Relaxed crystal structures

YbFe4Al8 (I4/mmm), relaxed in r2SCAN:
{"group": "I4/mmm", "cell": {"a": 8.706, "c": 4.998}, "sites": [["Yb", "2a", 0, 0, 0], ["Fe", "8f", 0.25, 0.25, 0.25], ["Al", "8i", 0.3394, 0, 0], ["Al", "8j", 0.277, 0.5, 0]]}

YFe7Al5 (Imm2), relaxed in r2SCAN:
{"group": "Imm2", "cell": {"a": 4.96, "b": 8.567, "c": 8.617}, "sites": [["Y", "2a", 0, 0, 0], ["Fe", "8e", 0.2471, 0.251, 0.2587], ["Fe", "4d", 0, 0.2678, 0.5043], ["Fe", "2b", 0, 0.5, 0.2746], ["Al", "4d", 0, 0.3433, 0.01], ["Al", "2a", 0, 0, 0.3531], ["Al", "2a", 0, 0, 0.6571], ["Al", "2b", 0, 0.5, 0.7085]]}

YFe7Al5 (Imm2), relaxed in PBE:
{"group": "Imm2", "cell": {"a": 4.961, "b": 8.488, "c": 8.58}, "sites": [["Y", "2a", 0, 0, 0], ["Fe", "8e", 0.2501, 0.2508, 0.2624], ["Fe", "4d", 0, 0.2631, 0.5065], ["Fe", "2b", 0, 0.5, 0.2754], ["Al", "4d", 0, 0.3415, 0.0148], ["Al", "2a", 0, 0, 0.3526], ["Al", "2a", 0, 0, 0.6596], ["Al", "2b", 0, 0.5, 0.702]]}

FeCoAl (P-3m1), relaxed in r2SCAN:
{"group": "P-3m1", "cell": {"a": 4.067, "c": 4.922}, "sites": [["Fe", "1a", 0, 0, 0], ["Fe", "1b", 0, 0, 0.5], ["Co", "2d", "1/3", "2/3", 0.1748], ["Al", "2d", "1/3", "2/3", 0.6808]]}

FeCoAl (P-3m1), relaxed in r2SCAN:
{"group": "P-3m1", "cell": {"a": 4.022, "c": 4.899}, "sites": [["Fe", "1a", 0, 0, 0], ["Fe", "1b", 0, 0, 0.5], ["Co", "2d", "1/3", "2/3", 0.1688], ["Al", "2d", "1/3", "2/3", 0.6732]]}

FeCo3CuAl3 (R-3m), relaxed in r2SCAN:
{"group": "R-3m", "cell": {"a": 8.09, "c": 4.978}, "sites": [["Fe", "3a", 0, 0, 0], ["Cu", "3b", 0, 0, 0.5], ["Co", "9d", 0.5, 0, 0.5], ["Al", "9e", 0.5, 0, 0]]}

FeCo3PtAl3 (R-3m), relaxed in r2SCAN:
{"group": "R-3m", "cell": {"a": 8.206, "c": 5.058}, "sites": [["Fe", "3a", 0, 0, 0], ["Pt", "3b", 0, 0, 0.5], ["Co", "9d", 0.5, 0, 0.5], ["Al", "9e", 0.5, 0, 0]]}

FeCo2Ni2Al3 (Pn-3m), relaxed in r2SCAN:
{"group": "Pn-3m", "origin": 1, "cell": {"a": 5.727}, "sites": [["Fe", "2a", 0, 0, 0], ["Co", "4b", 0.25, 0.25, 0.25], ["Ni", "4c", 0.75, 0.75, 0.75], ["Al", "6d", 0, 0.5, 0.5]]}
